Relaxed crystal structures

LiCrVO6 (P1), relaxed in r2SCAN+U:
{"group": "P1", "cell": {"a": 5.458, "b": 5.489, "c": 5.845, "alpha": 92.88, "beta": 87.75, "gamma": 125.36}, "sites": [["Li", "1a", 0.46, 0, 0], ["V", "1a", -0.0466, 0.4898, 0.6751], ["Cr", "1a", 0.5472, 0.5842, 0.351], ["O", "1a", 0.4644, 0.3049, 0.191], ["O", "1a", 0.6565, 0.1522, 0.7109], ["O", "1a", 0.8508, 0.696, 0.5141], ["O", "1a", 0.0715, 0.6513, 0.9256], ["O", "1a", 0.2464, 0.48, 0.5223], ["O", "1a", 0.6287, 0.8531, 0.1984]]}

AlCrVO7 (P1), relaxed in r2SCAN+U:
{"group": "P1", "cell": {"a": 5.244, "b": 5.252, "c": 4.68, "alpha": 98.85, "beta": 100.14, "gamma": 95.17}, "sites": [["Al", "1a", 0.691, 0.309, 0.5], ["V", "1a", 0.2634, 0.1538, 0.9066], ["Cr", "1a", 0.8572, 0.7471, 0.0858], ["O", "1a", -0.0026, 0.2675, 0.742], ["O", "1a", 0.4769, 0.1154, 0.6809], ["O", "1a", 0.4033, 0.35, 0.224], ["O", "1a", 0.1512, 0.8434, 0.008], ["O", "1a", 0.7403, 0.9997, 0.2348], ["O", "1a", 0.8904, 0.5393, 0.31], ["O", "1a", 0.6629, 0.6155, 0.7768]]}

CrVBO7 (P1), relaxed in r2SCAN+U:
{"group": "P1", "cell": {"a": 4.903, "b": 4.947, "c": 7.784, "alpha": 66.32, "beta": 91.86, "gamma": 120.22}, "sites": [["B", "1a", 0, 0, 0], ["V", "1a", 0.2758, 0.5473, 0.1486], ["Cr", "1a", 0.364, 0.2832, 0.6096], ["O", "1a", 0.2018, 0.2264, 0.0882], ["O", "1a", 0.6636, 0.889, 0.0545], ["O", "1a", 0.0196, 0.6871, 0.0777], ["O", "1a", 0.2168, 0.3797, 0.3965], ["O", "1a", 0.1034, 0.1862, 0.7952], ["O", "1a", 0.7059, 0.6101, 0.577], ["O", "1a", 0.4018, 0.9661, 0.6582]]}

VBO4 (I-4), no spin, relaxed in r2SCAN+U:
{"group": "I-4", "cell": {"a": 4.806, "c": 7.225}, "sites": [["V", "2a", 0, 0, 0], ["B", "2c", 0, 0.5, 0.25], ["O", "8g", 0.1028, 0.273, 0.1343]]}

CrO3 (Ama2), no spin, relaxed in r2SCAN+U:
{"group": "Ama2", "cell": {"a": 5.709, "b": 8.608, "c": 4.795}, "sites": [["Cr", "4b", 0.25, 0.0983, 0.5], ["O", "4a", 0, 0, 0.3868], ["O", "4b", 0.25, 0.2663, 0.3749], ["O", "4b", 0.25, 0.1102, 0.8247]]}

CrVBO7 (P1), no spin, relaxed in r2SCAN+U:
{"group": "P1", "cell": {"a": 4.968, "b": 5.076, "c": 6.915, "alpha": 109.6, "beta": 80.07, "gamma": 121.67}, "sites": [["B", "1a", 0, 0, 0], ["V", "1a", 0.6679, 0.3974, 0.1551], ["Cr", "1a", 1.1225, 0.7391, 0.5645], ["O", "1a", 0.8538, 0.6784, 0.0255], ["O", "1a", 0.7669, 0.1071, 0.0485], ["O", "1a", 0.2674, 0.2268, 0.1424], ["O", "1a", 0.7933, 0.5847, 0.4079], ["O", "1a", 0.1057, 1.0001, 0.7911], ["O", "1a", 1.1132, 0.4487, 0.6034], ["O", "1a", 0.4343, 0.9177, 0.4465]]}

FeV3O8 (Cm), relaxed in r2SCAN+U:
{"group": "Cm", "cell": {"a": 11.93, "b": 3.708, "c": 6.496, "beta": 106.3}, "sites": [["V", "2a", 0.004, 0, 0.02], ["V", "2a", 0.0969, 0, 0.5943], ["Fe", "2a", 0.2996, 0, 1.0027], ["V", "2a", 0.3934, 0, 0.5693], ["O", "2a", 0.0632, 0, 0.2829], ["O", "2a", 0.1282, 0, 0.9208], ["O", "2a", 0.2479, 0, 0.6638], ["O", "2a", 0.324, 0, 0.3117], ["O", "2a", 0.4683, 0, 0.9587], ["O", "2a", 0.5549, 0, 0.5778], ["O", "2a", 0.8423, 0, 1.0013], ["O", "2a", 0.9342, 0, 0.6436]]}

CrVBO7 (P1), relaxed in r2SCAN+U:
{"group": "P1", "cell": {"a": 5.047, "b": 5.069, "c": 7.198, "alpha": 77.77, "beta": 67.68, "gamma": 97.3}, "sites": [["B", "1a", 0, 0, 0], ["V", "1a", 0.3698, -0.02, 0.2539], ["Cr", "1a", 0.0416, 0.5798, 0.7636], ["O", "1a", 0.0993, -0.0052, 0.1605], ["O", "1a", 0.6878, 0.9229, 0.0768], ["O", "1a", 0.4466, 0.2587, 0.3064], ["O", "1a", 0.2233, 0.7028, 0.5009], ["O", "1a", 0.1249, 0.2814, 0.8445], ["O", "1a", -0.2948, 0.531, 0.8278], ["O", "1a", 0.1362, -0.189, 0.875]]}

CrVBO7 (P1), no spin, relaxed in r2SCAN+U:
{"group": "P1", "cell": {"a": 5.034, "b": 4.892, "c": 7.1, "alpha": 100.28, "beta": 68.04, "gamma": 120.05}, "sites": [["B", "1a", 0, 0, 0], ["V", "1a", 0.5745, 0.3299, 0.1549], ["Cr", "1a", 0.0609, -0.1136, 0.5649], ["O", "1a", 0.8327, 0.7264, 0.1357], ["O", "1a", 0.7799, 0.1266, 0.0284], ["O", "1a", 0.2851, 0.2424, 0.0539], ["O", "1a", 0.3924, 0.2122, 0.4073], ["O", "1a", 0.1126, 0.9095, 0.792], ["O", "1a", 0.7396, 0.8927, 0.5974], ["O", "1a", 1.0464, 0.5738, 0.4533]]}

AlCrVO7 (P1), relaxed in r2SCAN+U:
{"group": "P1", "cell": {"a": 5.775, "b": 5.672, "c": 6.437, "alpha": 73.35, "beta": 98.51, "gamma": 118.26}, "sites": [["Al", "1a", 0, 0, 0], ["V", "1a", 0.3429, 0.6283, 0.0831], ["Cr", "1a", 0.1731, 0.1029, 0.4943], ["O", "1a", 0.1445, 0.3677, 0.9664], ["O", "1a", 0.656, 0.777, 0.0026], ["O", "1a", 0.226, 0.858, 0.0507], ["O", "1a", 0.3264, 0.4515, 0.3624], ["O", "1a", -0.0178, 0.9554, 0.3069], ["O", "1a", 1.0032, 0.0523, 0.6991], ["O", "1a", 0.3848, -0.003, 0.5741]]}

LiCoV2O7 (C2), relaxed in r2SCAN+U:
{"group": "C2", "cell": {"a": 6.796, "b": 7.844, "c": 4.715, "beta": 104.94}, "sites": [["Co", "2b", 0, 0.309, 0.5], ["Li", "2b", 0, 0.6762, 0.5], ["V", "4c", 0.2097, 0.951, 0.9092], ["O", "4c", 0.1312, 0.1415, 0.7702], ["O", "4c", 0.2645, 0.8204, 0.6496], ["O", "4c", 0.3941, 0.9844, 0.2307], ["O", "2a", 0, 0.8499, 0]]}
